Orthorhombic FrHPo from first principles

The starting structure is a guess, made by putting other elements into another crystal's structure, with its cell estimated from like compounds, by learned potentials and a fit to DFT's volumes.

Structure relaxed by r2SCAN in our DFT code. Relaxed separately: PBEsol (our DFT code) and the hybrid HISS (our DFT code).

Computing times, on virtual CPUs of a shared AMD EPYC server
Method | k-points | One run
r2SCAN (our DFT code) | 4×4×4 | 64 s on 1 CPU
r2SCAN (VASP) | 4×4×4 | not given
PBEsol (our DFT code) | 4×4×4 | 40 s on 1 CPU
SCAN (VASP) | 4×4×4 | not given
mBEEF (VASP) | 4×4×4 | not given
HISS (our DFT code) | 3×3×3 | 63 s on 2 CPUs
HSE06 (our DFT code) | 3×3×3 | 53 s on 2 CPUs
One run is the wall time to compute the 6-atom cell from scratch, at fixed geometry with those k-points, plus any analysis of its bands, orbitals and charges, which differs between methods. Semilocal runs correct the energies, forces and stresses of HISS (our DFT code) and HSE06 (our DFT code) for a coarse k-mesh, and a single run's time leaves them out.

HISS is a doubly range-separated hybrid on PBE, with exact exchange only at middle range.

The crystal is orthorhombic (Amm2). Its primitive cell in POSCAR format:
FrHPo
1.0
6.611 0 0
0 3.2029 5.5945
0 -3.2029 5.5945
H Po Fr
2 2 2
Direct
0 0.357 0.2395
0 0.2395 0.357
0.2502 0.6706 0.6706
0.7498 0.6706 0.6706
0 0.0025 0.0025
0.5 0.3382 0.3382

At 0 K, PBEsol finds no imaginary vibration at the zone centre.

Property | Method and value
Formation energy (eV/atom) | r2SCAN gives −0.581, PBEsol gives −0.458
Volume per atom (Å³) | r2SCAN gives 39.49, PBEsol gives 37.05, HISS gives 38.60
Bulk modulus (GPa) | PBEsol gives 15
Shear modulus (GPa) | PBEsol gives 7
Debye temperature from elasticity (K) | PBEsol gives 104
Highest TO phonon at Γ (cm⁻¹) | PBEsol gives 3972

It has no band gap in r2SCAN. It has none in HISS or HSE06 either. The machine-learned potential PET-MAD-S 1.6+D3(BJ) has no result, as it shrinks the cell's volume by over 3%, and such a cell with this element isn't given.